Relaxed point defects in SrUPt2 (Pmmn)

Each is one defect in a periodic cell, named by the atoms that it adds and removes. Nearby atoms may have rearranged, and its site needn't be the most stable one. Unless it was free, the lattice is the bulk crystal's, which may come from another functional.

One interstitial H atom (HPt16Sr8U8), relaxed in r2SCAN with the lattice free:
33
Lattice="-7.9353 -0.0023 0.0007 11.9007 -4.4101 11.3697 -23.7989 17.6662 -22.7316" pbc="T T T"
Pt -28.77 16.55 -20.546
Pt -24.785 16.551 -20.547
U -20.844 14.315 -15.811
U -16.841 14.311 -15.81
Pt -22.806 12.089 -15.524
Pt -18.844 12.117 -15.55
Sr -20.81 12.137 -12.684
Sr -16.88 12.139 -12.685
Sr -10.909 9.915 -10.103
Sr -14.878 9.932 -10.008
Pt -16.866 7.704 -9.175
Pt -12.89 7.706 -9.175
Pt -12.89 9.92 -7.256
Pt -8.932 9.921 -7.254
U -14.88 7.708 -7.002
U -10.91 7.699 -6.996
U -8.906 5.484 -4.453
U -4.981 5.489 -4.452
Pt -10.914 3.283 -4.19
Pt -6.944 3.253 -4.179
Pt -6.944 5.497 -2.259
Pt -2.978 5.614 -2.305
Sr -8.916 3.272 -1.339
Sr -4.973 3.272 -1.34
H -2.977 4.704 -0.925
Sr -2.978 1.09 1.261
Sr 0.99 1.093 1.263
Pt -0.999 1.084 4.098
Pt 2.98 1.084 4.096
U -2.978 -1.128 4.368
U 0.988 -1.12 4.362
Pt 4.954 -3.348 9.103
Pt 8.925 -3.325 9.108
